Relaxed crystal structures

SrHfN2 (R-3m), relaxed in r2SCANh:
{"group": "R-3m", "cell": {"a": 3.337, "c": 17.695}, "sites": [["Sr", "3a", 0, 0, 0], ["Hf", "3b", 0, 0, 0.5], ["N", "6c", 0, 0, 0.2328]]}
